Relaxed point defects in Bi2SnS4 (R-3m)

Each is one defect in a periodic cell, named by the atoms that it adds and removes. Nearby atoms may have rearranged, and its site needn't be the most stable one. Unless it was free, the lattice is the bulk crystal's, which may come from another functional.

Rh in place of one Sn atom (Bi14RhS28Sn6, charge +3), relaxed in r2SCAN+rVV10:
49
Lattice="-10.09 3.4953 0 -2.018 10.4859 0 0 -4.6604 -12.7135" pbc="T T T"
Sn -6.058 -1.181 -12.711
Sn -2.008 -1.172 -12.695
Sn -8.102 2.254 -12.711
Sn -10.112 5.909 -12.702
S -8.359 0.013 -11.374
S -1.963 3.88 -11.313
S -3.738 6.827 -11.294
S -6.271 3.338 -11.186
S -9.942 3.404 -11.148
S -3.969 -0.018 -11.025
S -8.053 6.97 -10.982
Bi -6.009 1.136 -9.16
Bi -2.03 1.131 -9.167
Bi -10.051 1.182 -9.184
Bi -8.025 4.647 -9.157
Bi -3.963 4.731 -9.222
Bi -10.067 8.082 -9.161
Bi -6.073 8.174 -9.168
S -1.995 -1.051 -7.757
S -4.03 2.274 -7.807
S -5.98 5.827 -7.769
S -2.063 5.805 -7.763
S -8.021 2.265 -7.739
S -10.083 5.872 -7.739
S -7.991 9.271 -7.744
S -10.133 3.517 -4.976
S -2.066 3.487 -4.966
S -8.009 7.012 -4.96
S -4.056 0.039 -4.873
S -6.074 3.353 -4.933
S -4.051 6.97 -4.942
S -10.066 10.408 -4.931
Bi -10.091 8.18 -3.563
Bi -6.021 1.177 -3.518
Bi -2.017 1.156 -3.517
Bi -8.105 4.608 -3.515
Bi -3.989 4.631 -3.534
Bi -6.091 8.07 -3.517
Bi -2.048 8.174 -3.518
S -4.05 2.339 -1.656
S -2.015 5.846 -1.703
S -6.192 5.878 -1.553
S -8.097 8.99 -1.505
S -8.311 2.552 -1.438
S -3.699 9.501 -1.423
S -9.946 5.57 -1.348
Rh -10.026 3.581 -0.01
Sn -3.95 7.051 -0.007
Sn -5.963 10.483 -0.003

Rh in place of one Sn atom (Bi14RhS28Sn6, charge -1), relaxed in r2SCAN+rVV10:
49
Lattice="-10.09 3.4953 0 -2.018 10.4859 0 0 -4.6604 -12.7135" pbc="T T T"
Sn -4 2.345 -12.7
Sn -10.255 6.104 -12.706
Rh -11.61 8.464 -12.682
Sn -5.909 5.795 -12.622
S -8.325 -0.438 -11.362
S -4.029 -0.096 -11.004
S -10.146 3.535 -11.015
S -6.04 3.587 -11.023
S -8.003 6.949 -11.024
S -2.22 3.603 -10.878
S -4.158 6.968 -10.913
Bi -10.1 1.103 -9.227
Bi -6.089 1.126 -9.197
Bi -2.025 1.083 -9.158
Bi -8.116 4.661 -9.156
Bi -6.087 8.105 -9.177
Bi -4.125 4.664 -9.115
Bi -10.166 8.142 -9.145
S -1.938 -1.192 -7.759
S -4.17 2.236 -7.765
S -8.094 2.294 -7.779
S -8.164 9.394 -7.767
S -10.123 5.797 -7.709
S -6.167 5.834 -7.658
S -2.011 5.839 -7.697
S -2.001 3.414 -4.95
S -10.099 3.526 -5.02
S -6.005 3.467 -4.99
S -4.018 7.026 -4.976
S -7.943 7.199 -4.985
S -10.022 10.577 -4.989
S -4.005 0.055 -4.918
Bi -8.046 4.71 -3.608
Bi -3.989 4.653 -3.554
Bi -1.966 8.213 -3.59
Bi -5.995 1.186 -3.549
Bi -1.938 1.207 -3.473
Bi -10.014 8.223 -3.507
Bi -6.014 8.173 -3.509
S -8.12 2.636 -1.806
S -10.005 5.955 -1.774
S -3.966 2.398 -1.72
S -1.981 5.817 -1.672
S -6.065 5.857 -1.699
S -8.079 9.257 -1.674
S -3.506 9.302 -1.295
Sn -8.145 6.939 -0.086
Sn -6.066 3.472 -0.001
Sn -1.978 3.467 -0.001

Rh in place of one Sn atom (Bi14RhS28Sn6, atomic moments summing to 0.9 μB), loosely relaxed in r2SCAN+rVV10:
49
Lattice="-10.09 3.4953 0 -2.018 10.4859 0 0 -4.6604 -12.7135" pbc="T T T"
Sn -1.979 -1.23 -12.712
Sn -6.124 -1.147 -12.687
Sn -8.119 2.265 -12.704
S -2.006 3.801 -11.267
S -3.765 6.816 -11.271
S -8.145 -0.027 -11.101
S -4.023 -0.004 -11.007
S -10.096 3.481 -11.022
S -6.039 3.495 -11.014
S -8.069 6.994 -11.005
Bi -10.035 1.147 -9.19
Bi -6.031 1.181 -9.2
Bi -8.062 4.662 -9.152
Bi -4.018 4.686 -9.21
Bi -10.107 8.143 -9.207
Bi -6.09 8.178 -9.177
Bi -2.012 1.123 -9.141
S -2.003 -1.101 -7.75
S -4.041 2.329 -7.765
S -6.026 5.85 -7.751
S -8.009 9.283 -7.769
S -8.049 2.314 -7.733
S -10.08 5.848 -7.745
S -2.002 5.83 -7.746
S -4.094 0.032 -4.955
S -10.099 3.486 -4.977
S -6.077 3.465 -4.972
S -2.022 3.467 -4.979
S -8.06 6.986 -4.959
S -4.054 7.002 -4.989
S -10.1 10.417 -4.974
Bi -4.041 4.652 -3.571
Bi -10.089 8.191 -3.583
Bi -6.013 1.138 -3.547
Bi -1.995 1.172 -3.517
Bi -8.083 4.63 -3.513
Bi -6.071 8.135 -3.523
Bi -2.067 8.169 -3.534
S -4.034 2.322 -1.718
S -6.063 5.82 -1.709
S -2.006 5.834 -1.702
S -8.08 9.319 -1.716
S -3.957 9.343 -1.622
S -8.337 2.5 -1.452
S -10.097 5.515 -1.456
Rh -10.087 3.493 -0.005
Sn -3.983 7.051 -0.02
Sn -10.124 10.546 -0.013
Sn -5.977 10.463 -0.036

Rh in place of one Sn atom (Bi14RhS28Sn6, charge +2, atomic moments summing to 0.7 μB), relaxed in r2SCAN+rVV10:
49
Lattice="-10.09 3.4953 0 -2.018 10.4859 0 0 -4.6604 -12.7135" pbc="T T T"
Sn -1.989 -1.185 -12.694
Sn -5.974 5.812 -12.71
Sn -10.103 5.88 -12.703
S -8.367 -0.09 -11.313
S -1.984 3.844 -11.303
S -3.742 6.806 -11.285
S -6.139 3.443 -11.086
S -10.017 3.465 -11.076
S -3.981 -0.016 -11.026
S -8.055 6.975 -10.996
Bi -2.005 1.115 -9.161
Bi -10.045 1.155 -9.188
Bi -5.997 1.171 -9.168
Bi -8.03 4.657 -9.153
Bi -3.991 4.706 -9.219
Bi -10.087 8.105 -9.182
Bi -6.078 8.177 -9.172
S -2.002 -1.078 -7.753
S -4.049 2.281 -7.782
S -5.988 5.845 -7.758
S -2.032 5.813 -7.754
S -8 9.284 -7.767
S -8.024 2.274 -7.748
S -10.09 5.857 -7.739
S -10.121 3.501 -4.974
S -2.032 3.476 -4.964
S -8.015 7.014 -4.961
S -4.048 6.982 -4.951
S -4.066 0.039 -4.89
S -6.078 3.381 -4.935
S -10.071 10.413 -4.942
Bi -10.085 8.193 -3.564
Bi -6.009 1.154 -3.507
Bi -1.996 1.172 -3.509
Bi -8.096 4.611 -3.503
Bi -4.015 4.636 -3.536
Bi -6.096 8.09 -3.53
Bi -2.048 8.17 -3.521
S -4.045 2.34 -1.668
S -2.011 5.832 -1.695
S -6.108 5.842 -1.639
S -8.077 9.137 -1.595
S -8.324 2.536 -1.437
S -10.013 5.517 -1.384
S -3.715 9.477 -1.426
Rh -10.048 3.537 -0.001
Sn -6.075 3.491 0
Sn -8.09 6.932 0.001
Sn -3.967 7.037 -0.003

Rh in place of one Sn atom (Bi14RhS28Sn6, charge +3), relaxed in HSE06:
49
Lattice="-10.09 3.4953 0 -2.018 10.4859 0 0 -4.6604 -12.7135" pbc="T T T"
Sn -2.003 -1.178 -12.691
Sn -8.11 2.247 -12.712
Sn -10.109 5.919 -12.7
S -8.359 0.033 -11.384
S -1.95 3.889 -11.324
S -3.732 6.819 -11.306
S -6.29 3.325 -11.202
S -9.932 3.384 -11.17
S -3.966 -0.025 -11.027
S -8.056 6.97 -10.981
Bi -3.957 4.745 -9.251
Bi -6.001 1.137 -9.186
Bi -2.048 1.123 -9.193
Bi -10.042 1.184 -9.217
Bi -8.025 4.644 -9.19
Bi -10.063 8.071 -9.188
Bi -6.082 8.186 -9.19
S -4.028 2.274 -7.868
S -1.983 -1.05 -7.813
S -8.019 2.259 -7.805
S -5.981 5.828 -7.848
S -2.069 5.805 -7.825
S -10.081 5.873 -7.807
S -7.988 9.274 -7.794
S -6.083 3.349 -4.868
S -10.139 3.519 -4.912
S -2.068 3.494 -4.907
S -8.015 7.015 -4.901
S -4.057 6.97 -4.866
S -10.062 10.412 -4.869
S -4.049 0.034 -4.818
Bi -6.005 1.18 -3.496
Bi -2.025 1.159 -3.497
Bi -8.114 4.607 -3.477
Bi -3.978 4.625 -3.511
Bi -6.11 8.056 -3.485
Bi -10.086 8.194 -3.533
Bi -2.051 8.171 -3.494
S -2.019 5.849 -1.7
S -4.054 2.336 -1.649
S -6.211 5.887 -1.531
S -8.106 8.968 -1.486
S -8.316 2.56 -1.429
S -3.681 9.505 -1.411
S -9.934 5.57 -1.338
Sn -6.067 3.483 -0.001
Rh -10.021 3.585 -0.007
Sn -3.942 7.06 -0.003
Sn -5.95 10.478 -0.01

Rh in place of one Sn atom (Bi14RhS28Sn6, charge +2, atomic moments summing to 0.7 μB), relaxed in HSE06:
49
Lattice="-10.09 3.4953 0 -2.018 10.4859 0 0 -4.6604 -12.7135" pbc="T T T"
Sn -1.988 -1.191 -12.693
Sn -5.964 5.805 -12.712
Sn -10.102 5.885 -12.703
S -8.37 -0.072 -11.326
S -1.975 3.852 -11.311
S -3.737 6.799 -11.293
S -6.152 3.436 -11.102
S -10.009 3.453 -11.095
S -3.979 -0.02 -11.031
S -8.056 6.974 -10.996
Bi -2.013 1.104 -9.189
Bi -10.036 1.153 -9.22
Bi -5.988 1.173 -9.199
Bi -8.028 4.655 -9.186
Bi -3.99 4.717 -9.25
Bi -10.086 8.099 -9.208
Bi -6.088 8.188 -9.197
S -1.991 -1.077 -7.812
S -8.021 2.271 -7.814
S -4.046 2.28 -7.85
S -5.989 5.846 -7.831
S -2.041 5.813 -7.818
S -10.089 5.861 -7.81
S -7.999 9.288 -7.819
S -6.082 3.372 -4.861
S -10.125 3.503 -4.91
S -2.032 3.482 -4.896
S -8.019 7.015 -4.902
S -4.05 6.982 -4.878
S -10.07 10.417 -4.88
S -4.063 0.035 -4.833
Bi -5.996 1.151 -3.483
Bi -2.001 1.176 -3.485
Bi -8.101 4.607 -3.468
Bi -4.008 4.633 -3.506
Bi -6.109 8.077 -3.499
Bi -10.081 8.208 -3.532
Bi -2.054 8.172 -3.493
S -4.048 2.341 -1.664
S -2.013 5.834 -1.691
S -6.124 5.847 -1.621
S -8.08 9.116 -1.577
S -8.328 2.546 -1.431
S -10.004 5.519 -1.373
S -3.702 9.478 -1.419
Rh -10.047 3.537 -0.001
Sn -6.083 3.492 0
Sn -8.1 6.925 -0.006
Sn -3.96 7.049 0.001

Rh in place of one Sn atom (Bi14RhS28Sn6, charge +1), relaxed in HSE06:
49
Lattice="-10.09 3.4953 0 -2.018 10.4859 0 0 -4.6604 -12.7135" pbc="T T T"
Sn -3.994 2.372 -12.709
S -8.369 -0.154 -11.286
S -2.012 3.832 -11.301
S -3.747 6.784 -11.283
S -4.023 0.01 -11.049
S -10.087 3.502 -11.032
S -6.048 3.512 -11.023
S -8.063 6.97 -11.021
Bi -10.045 1.133 -9.229
Bi -2.015 1.095 -9.18
Bi -5.984 1.2 -9.202
Bi -8.055 4.671 -9.184
Bi -4.013 4.702 -9.242
Bi -10.116 8.132 -9.236
Bi -6.102 8.188 -9.22
S -8.015 9.291 -7.854
S -2.006 -1.108 -7.825
S -8.037 2.292 -7.834
S -4.076 2.297 -7.819
S -10.11 5.839 -7.823
S -1.998 5.832 -7.81
S -6.011 5.882 -7.835
S -4.088 0.022 -4.869
S -6.089 3.435 -4.89
S -10.105 3.481 -4.912
S -1.992 3.476 -4.901
S -8.025 7.018 -4.904
S -4.066 7.024 -4.889
S -10.097 10.425 -4.899
Bi -6.002 1.127 -3.505
Bi -1.987 1.185 -3.487
Bi -8.087 4.614 -3.483
Bi -4.047 4.645 -3.54
Bi -6.118 8.115 -3.522
Bi -10.088 8.22 -3.542
Bi -2.057 8.183 -3.495
S -4.038 2.344 -1.702
S -6.054 5.799 -1.701
S -2.012 5.811 -1.69
S -8.082 9.308 -1.673
S -8.355 2.53 -1.441
S -10.092 5.486 -1.424
S -3.733 9.47 -1.437
Rh -10.088 3.493 -0.005
Sn -6.11 3.507 -0.004
Sn -1.99 3.451 -0.003
Sn -8.11 6.944 -0.012
Sn -10.113 10.525 -0.009
Sn -5.991 10.47 -0.005

Rh in place of one Sn atom (Bi14RhS28Sn6, atomic moments summing to 0.9 μB), relaxed in HSE06:
49
Lattice="-10.09 3.4953 0 -2.018 10.4859 0 0 -4.6604 -12.7135" pbc="T T T"
Sn -1.962 -1.25 -12.701
Sn -6.134 -1.148 -12.694
Sn -8.105 2.264 -12.698
S -2.01 3.84 -11.3
S -3.738 6.807 -11.293
S -8.091 0.009 -11.077
S -4.041 -0.007 -11.03
S -10.087 3.473 -11.045
S -6.038 3.489 -11.02
S -8.069 7.003 -11.031
Bi -2.016 1.117 -9.193
Bi -10.02 1.152 -9.222
Bi -6.01 1.19 -9.223
Bi -8.06 4.667 -9.195
Bi -4.003 4.689 -9.233
Bi -10.104 8.15 -9.244
Bi -6.101 8.186 -9.222
S -2.006 -1.088 -7.829
S -8.045 2.329 -7.799
S -4.005 2.337 -7.823
S -1.988 5.837 -7.803
S -10.092 5.851 -7.83
S -6.026 5.857 -7.827
S -7.998 9.277 -7.831
S -4.105 0.039 -4.891
S -10.116 3.478 -4.92
S -6.076 3.458 -4.897
S -2.01 3.465 -4.894
S -8.097 6.978 -4.9
S -4.057 6.985 -4.925
S -10.095 10.405 -4.895
Bi -6.002 1.131 -3.5
Bi -1.999 1.167 -3.479
Bi -8.099 4.625 -3.491
Bi -4.043 4.648 -3.529
Bi -6.092 8.125 -3.5
Bi -10.085 8.199 -3.532
Bi -2.083 8.162 -3.502
S -4.033 2.313 -1.692
S -6.064 5.826 -1.703
S -2.014 5.842 -1.678
S -8.061 9.322 -1.693
S -4.012 9.306 -1.647
S -8.365 2.508 -1.43
S -10.092 5.476 -1.424
Rh -10.088 3.493 -0.005
Sn -3.997 7.052 -0.025
Sn -5.968 10.464 -0.029
Sn -10.14 10.565 -0.023

Rh in place of one Sn atom (Bi14RhS28Sn6, charge -1), relaxed in HSE06:
49
Lattice="-10.09 3.4953 0 -2.018 10.4859 0 0 -4.6604 -12.7135" pbc="T T T"
Sn -6.075 -1.182 -12.696
Sn -3.988 2.367 -12.706
Sn -10.282 6.123 -12.688
Rh -11.616 8.478 -12.682
Sn -5.908 5.804 -12.58
S -8.283 -0.475 -11.34
S -4.006 -0.147 -10.981
S -10.168 3.535 -11.007
S -6.017 3.627 -11.034
S -7.992 6.957 -11.009
S -2.213 3.585 -10.881
S -4.187 6.956 -10.889
Bi -10.09 1.111 -9.244
Bi -6.081 1.117 -9.216
Bi -2.006 1.053 -9.176
Bi -8.117 4.669 -9.167
Bi -6.092 8.087 -9.199
Bi -10.173 8.16 -9.162
Bi -4.143 4.653 -9.143
S -1.902 -1.213 -7.803
S -4.19 2.219 -7.814
S -8.09 2.285 -7.837
S -10.118 5.771 -7.756
S -2.013 5.85 -7.757
S -8.183 9.413 -7.815
S -6.175 5.801 -7.697
S -10.103 3.518 -4.967
S -7.925 7.215 -4.961
S -4.011 0.066 -4.877
S -2.024 3.41 -4.915
S -5.997 3.462 -4.937
S -4.015 7.034 -4.917
S -10.008 10.599 -4.938
Bi -8.056 4.699 -3.58
Bi -1.974 8.222 -3.56
Bi -5.995 1.195 -3.536
Bi -1.967 1.236 -3.481
Bi -3.991 4.642 -3.524
Bi -9.977 8.244 -3.486
Bi -6.025 8.165 -3.504
S -8.116 2.649 -1.812
S -9.992 5.97 -1.791
S -3.945 2.422 -1.737
S -1.96 5.817 -1.66
S -6.089 5.857 -1.706
S -8.106 9.233 -1.69
S -3.503 9.261 -1.289
Sn -8.155 6.957 -0.145
Sn -1.994 3.497 -0.004

Al in place of one Sn atom (AlBi14S28Sn6, charge +3), relaxed in r2SCAN+rVV10:
49
Lattice="-10.09 3.4953 0 -2.018 10.4859 0 0 -4.6604 -12.7135" pbc="T T T"
Sn -8.096 2.251 -12.711
S -8.284 0.046 -11.321
S -1.975 3.879 -11.286
S -3.799 6.865 -11.25
S -9.915 3.374 -11.176
S -6.248 3.368 -11.182
S -3.991 -0.003 -11.048
S -8.069 6.981 -10.996
Bi -6.023 1.147 -9.174
Bi -2.028 1.136 -9.17
Bi -10.046 1.178 -9.189
Bi -3.969 4.743 -9.222
Bi -6.07 8.172 -9.174
Bi -8.029 4.654 -9.145
Bi -10.061 8.104 -9.14
S -1.991 -1.056 -7.764
S -4.017 2.293 -7.824
S -5.994 5.837 -7.76
S -2.063 5.817 -7.752
S -8.027 2.287 -7.737
S -10.089 5.871 -7.732
S -7.993 9.294 -7.741
S -6.089 3.373 -4.96
S -10.135 3.52 -4.996
S -2.085 3.512 -4.996
S -8.035 6.998 -4.962
S -4.076 6.981 -4.967
S -10.098 10.421 -4.961
S -4.063 0.033 -4.913
Bi -2.038 1.173 -3.559
Bi -4.012 4.642 -3.563
Bi -10.117 8.192 -3.578
Bi -6.042 1.185 -3.548
Bi -8.124 4.608 -3.524
Bi -6.106 8.085 -3.541
Bi -2.06 8.171 -3.539
S -4.064 2.344 -1.682
S -2.044 5.847 -1.719
S -8.292 2.481 -1.496
S -6.213 5.894 -1.545
S -8.116 9.01 -1.502
S -3.754 9.504 -1.474
S -9.951 5.608 -1.383
Al -10.08 3.521 -0.024
Sn -6.066 3.47 -0.003
Sn -2.03 3.486 -0.002
Sn -3.972 7.057 -0.004
Sn -10.105 10.545 -0.003
Sn -5.998 10.485 -0.007

Al in place of one Sn atom (AlBi14S28Sn6, charge +2, atomic moments summing to 0.7 μB), relaxed in r2SCAN+rVV10:
49
Lattice="-10.09 3.4953 0 -2.018 10.4859 0 0 -4.6604 -12.7135" pbc="T T T"
Sn -1.999 -1.191 -12.708
Sn -3.998 2.383 -12.708
S -8.329 -0.126 -11.258
S -2.031 3.776 -11.29
S -3.793 6.828 -11.237
S -4.004 0.061 -11.065
S -10.019 3.47 -11.056
S -8.026 6.994 -11.052
S -6.032 3.476 -11.035
Bi -10.037 1.145 -9.186
Bi -5.993 1.184 -9.174
Bi -3.989 4.7 -9.214
Bi -10.087 8.118 -9.174
Bi -6.064 8.158 -9.173
Bi -1.983 1.111 -9.15
Bi -8.043 4.658 -9.147
S -1.992 -1.105 -7.75
S -4.045 2.296 -7.777
S -8.016 9.273 -7.778
S -8.031 2.321 -7.747
S -10.071 5.834 -7.726
S -1.973 5.821 -7.735
S -5.992 5.869 -7.749
S -6.085 3.442 -4.972
S -10.11 3.497 -4.986
S -2.007 3.481 -4.997
S -4.046 6.992 -4.972
S -10.084 10.423 -4.969
S -4.062 0.045 -4.942
S -8.027 7.018 -4.945
Bi -4.03 4.656 -3.572
Bi -10.095 8.206 -3.576
Bi -6.011 1.16 -3.543
Bi -1.993 1.196 -3.548
Bi -8.085 4.614 -3.51
Bi -6.083 8.129 -3.545
Bi -2.043 8.172 -3.534
S -4.055 2.326 -1.666
S -6.051 5.839 -1.689
S -2.052 5.842 -1.672
S -8.075 9.245 -1.652
S -8.283 2.487 -1.482
S -3.745 9.446 -1.461
S -10.041 5.541 -1.425
Al -10.072 3.501 -0.009
Sn -6.077 3.494 -0.005
Sn -8.077 6.932 -0.009
Sn -10.081 10.508 -0.009
Sn -5.998 10.481 0

Al in place of one Sn atom (AlBi32S64Sn15, charge +1), relaxed in r2SCAN+rVV10:
112
Lattice="8.072 -4.6604 -12.7135 0 9.3208 -12.7135 8.072 4.6604 12.7135" pbc="T T T"
S 8.068 4.649 -20.426
S 8.08 2.249 -17.697
S 5.991 5.869 -17.702
S 10.176 5.877 -17.701
Bi 8.081 0.031 -16.3
Bi 10.137 3.474 -16.252
Bi 4.082 6.971 -16.302
Bi 12.086 6.977 -16.296
Bi 6.03 3.47 -16.247
Bi 8.086 7.033 -16.246
S 6.051 1.204 -14.442
S 10.095 1.206 -14.441
S 4.065 4.65 -14.442
S 12.082 4.646 -14.442
S 8.074 4.669 -14.413
S 10.055 8.15 -14.445
S 6.085 8.15 -14.444
S 8.076 -2.613 -14.152
S 1.783 8.302 -14.155
S 14.383 8.302 -14.154
Sn 6.095 -1.236 -12.712
Sn 4.038 2.329 -12.717
Sn 8.077 2.332 -12.72
Sn 6.059 5.823 -12.717
Sn 10.088 5.821 -12.717
Sn 1.982 5.894 -12.72
S 8.079 -0.023 -11.019
S 6.063 3.49 -11.017
S 10.087 3.491 -11.016
S 4.025 6.993 -11.023
S 8.075 6.974 -11.015
S 12.125 6.989 -11.018
Bi 8.064 -2.334 -9.154
Bi 6.056 1.169 -9.152
Bi 10.076 1.168 -9.152
Bi 4.042 4.665 -9.154
Bi 12.093 4.66 -9.152
Bi 6.051 8.142 -9.153
Bi 8.064 4.657 -9.133
Bi 10.08 8.142 -9.148
Bi 2.014 8.154 -9.148
Bi 14.114 8.151 -9.149
S 6.063 -1.19 -7.735
S 10.077 -1.193 -7.74
S 4.044 2.33 -7.729
S 8.069 2.315 -7.71
S 12.095 2.327 -7.722
S 2.013 5.837 -7.732
S 6.049 5.818 -7.71
S 10.09 5.813 -7.711
S 14.128 5.833 -7.733
S 4.012 9.305 -7.732
S 8.067 9.299 -7.723
S 12.122 9.304 -7.733
S 4.028 0.014 -4.986
S 8.081 0.019 -4.996
S 12.137 0.013 -4.986
S 2.021 3.486 -4.985
S 6.059 3.504 -5.01
S 10.101 3.5 -5.009
S 14.137 3.481 -4.986
S 4.053 6.991 -4.996
S 8.08 7.003 -5.01
S 12.105 6.989 -4.991
S 6.073 10.512 -4.978
S 10.087 10.507 -4.985
Bi 2.035 1.166 -3.57
Bi 6.069 1.177 -3.572
Bi 10.098 1.174 -3.565
Bi 14.137 1.164 -3.571
Bi 4.058 4.658 -3.568
Bi 8.083 4.661 -3.588
Bi 12.108 4.654 -3.565
Bi 6.073 8.15 -3.567
Bi 10.094 8.148 -3.568
Bi 8.088 11.652 -3.565
S 4.024 2.329 -1.701
S 8.074 2.345 -1.704
S 12.124 2.325 -1.697
S 6.062 5.828 -1.702
S 10.085 5.828 -1.703
S 8.07 9.342 -1.7
Al 0.003 -0.001 -0.002
Sn 3.962 -0.001 -0.006
Sn 8.075 -0.001 -0.003
Sn 12.188 -0.001 0.001
Sn 1.981 3.425 0
Sn 6.061 3.497 -0.002
Sn 10.09 3.496 -0.001
Sn 4.039 6.989 -0.003
Sn 8.073 6.987 0.001
Sn 6.097 10.555 -0.005
S 1.767 1.016 1.435
S 14.367 1.017 1.437
S 8.074 11.932 1.433
S 6.095 1.168 1.727
S 10.064 1.168 1.725
S 8.074 4.65 1.694
S 4.068 4.673 1.723
S 12.085 4.668 1.723
S 6.055 8.111 1.722
S 10.099 8.114 1.724
Bi 8.065 2.285 3.528
Bi 6.013 5.846 3.534
Bi 10.119 5.847 3.528
Bi 4.062 2.341 3.578
Bi 12.066 2.347 3.583
Bi 8.068 9.289 3.582
S 5.973 3.441 4.982
S 10.158 3.45 4.984
S 8.071 7.071 4.979
S 8.082 4.669 7.706

Al in place of one Sn atom (AlBi14S28Sn6, charge +3), relaxed in HSE06:
49
Lattice="-10.09 3.4953 0 -2.018 10.4859 0 0 -4.6604 -12.7135" pbc="T T T"
Sn -2.022 -1.182 -12.71
Sn -8.108 2.245 -12.71
S -8.287 0.063 -11.331
S -1.961 3.897 -11.299
S -3.791 6.856 -11.263
S -9.912 3.359 -11.191
S -6.27 3.352 -11.199
S -3.992 -0.012 -11.047
S -8.069 6.982 -10.997
Bi -3.96 4.757 -9.252
Bi -6.017 1.147 -9.2
Bi -2.05 1.129 -9.192
Bi -10.039 1.183 -9.221
Bi -8.027 4.651 -9.181
Bi -10.058 8.091 -9.171
Bi -6.082 8.183 -9.196
S -4.019 2.293 -7.883
S -1.982 -1.05 -7.82
S -8.026 2.284 -7.8
S -5.993 5.837 -7.836
S -2.069 5.813 -7.814
S -10.088 5.874 -7.804
S -7.993 9.29 -7.793
S -4.059 0.032 -4.851
S -6.096 3.366 -4.896
S -10.138 3.527 -4.933
S -2.087 3.514 -4.937
S -8.034 6.998 -4.905
S -4.079 6.975 -4.894
S -10.092 10.422 -4.896
Bi -6.025 1.191 -3.523
Bi -2.042 1.172 -3.532
Bi -8.132 4.607 -3.491
Bi -3.995 4.633 -3.537
Bi -6.119 8.068 -3.508
Bi -10.11 8.204 -3.546
Bi -2.06 8.17 -3.513
S -4.061 2.34 -1.674
S -2.039 5.851 -1.719
S -8.3 2.491 -1.484
S -6.234 5.906 -1.523
S -8.125 8.988 -1.486
S -3.742 9.508 -1.468
S -9.943 5.608 -1.379
Al -10.075 3.531 -0.027
Sn -6.074 3.475 -0.004
Sn -3.97 7.064 -0.001
Sn -5.982 10.48 -0.013
Sn -10.11 10.558 -0.003

Al in place of one Sn atom (AlBi14S28Sn6, charge +2, atomic moments summing to 0.7 μB), relaxed in HSE06:
49
Lattice="-10.09 3.4953 0 -2.018 10.4859 0 0 -4.6604 -12.7135" pbc="T T T"
Sn -1.998 -1.185 -12.707
Sn -3.963 2.412 -12.708
Sn -5.979 5.812 -12.711
S -8.321 -0.063 -11.293
S -1.994 3.843 -11.304
S -3.785 6.835 -11.251
S -9.982 3.435 -11.102
S -6.108 3.454 -11.081
S -3.977 0.02 -11.048
S -8.045 6.987 -11.018
Bi -3.974 4.735 -9.259
Bi -2.009 1.1 -9.192
Bi -10.022 1.153 -9.222
Bi -5.983 1.195 -9.222
Bi -8.032 4.656 -9.188
Bi -10.065 8.106 -9.174
Bi -6.082 8.168 -9.2
S -4.032 2.293 -7.857
S -1.978 -1.084 -7.812
S -8.015 2.298 -7.809
S -2.019 5.822 -7.798
S -10.07 5.856 -7.79
S -5.987 5.856 -7.82
S -7.999 9.286 -7.815
S -4.064 0.039 -4.871
S -6.082 3.401 -4.894
S -10.112 3.503 -4.938
S -2.049 3.492 -4.934
S -8.016 7.005 -4.902
S -4.058 6.988 -4.896
S -10.084 10.425 -4.903
Bi -6 1.163 -3.509
Bi -2.016 1.197 -3.536
Bi -8.104 4.595 -3.481
Bi -4.017 4.644 -3.517
Bi -6.103 8.078 -3.499
Bi -10.084 8.216 -3.542
Bi -2.057 8.181 -3.499
S -4.041 2.338 -1.68
S -2.023 5.842 -1.694
S -6.118 5.849 -1.644
S -8.106 9.151 -1.596
S -8.287 2.493 -1.477
S -3.725 9.48 -1.454
S -10.007 5.555 -1.401
Al -10.064 3.512 -0.008
Sn -6.08 3.492 -0.007
Sn -8.105 6.908 -0.017
Sn -10.09 10.525 -0.009

Al in place of one Sn atom (AlBi14S28Sn6, charge +1), relaxed in HSE06:
49
Lattice="-10.09 3.4953 0 -2.018 10.4859 0 0 -4.6604 -12.7135" pbc="T T T"
Sn -6.082 -1.169 -12.699
Sn -1.98 -1.213 -12.705
Sn -3.991 2.363 -12.705
Al -12.089 9.315 -12.706
S -1.997 3.796 -11.258
S -8.303 -0.13 -11.237
S -3.768 6.824 -11.244
S -4.012 -0.013 -11.027
S -10.091 3.49 -11.011
S -6.043 3.495 -11.029
S -8.051 6.977 -11.016
Bi -10.041 1.136 -9.208
Bi -1.993 1.096 -9.167
Bi -5.994 1.195 -9.192
Bi -8.047 4.658 -9.169
Bi -4.015 4.687 -9.219
Bi -10.109 8.132 -9.221
Bi -6.089 8.168 -9.197
S -1.988 -1.116 -7.799
S -8.036 2.299 -7.798
S -4.074 2.311 -7.808
S -10.085 5.839 -7.798
S -2.001 5.815 -7.786
S -6.012 5.853 -7.799
S -8.007 9.291 -7.826
S -4.072 0.02 -4.873
S -10.085 3.49 -4.92
S -6.071 3.455 -4.902
S -1.996 3.465 -4.908
S -8.012 6.997 -4.893
S -4.044 7.006 -4.904
S -10.091 10.417 -4.904
Bi -5.99 1.14 -3.506
Bi -1.969 1.175 -3.484
Bi -8.072 4.617 -3.482
Bi -4.028 4.641 -3.535
Bi -6.083 8.109 -3.511
Bi -10.085 8.206 -3.536
Bi -2.039 8.168 -3.496
S -4.035 2.332 -1.688
S -6.044 5.818 -1.679
S -1.999 5.82 -1.688
S -8.065 9.315 -1.678
S -8.311 2.479 -1.459
S -3.782 9.429 -1.468
S -10.082 5.505 -1.443
Sn -8.086 6.941 -0.002
Sn -10.102 10.518 0
Sn -5.996 10.467 0
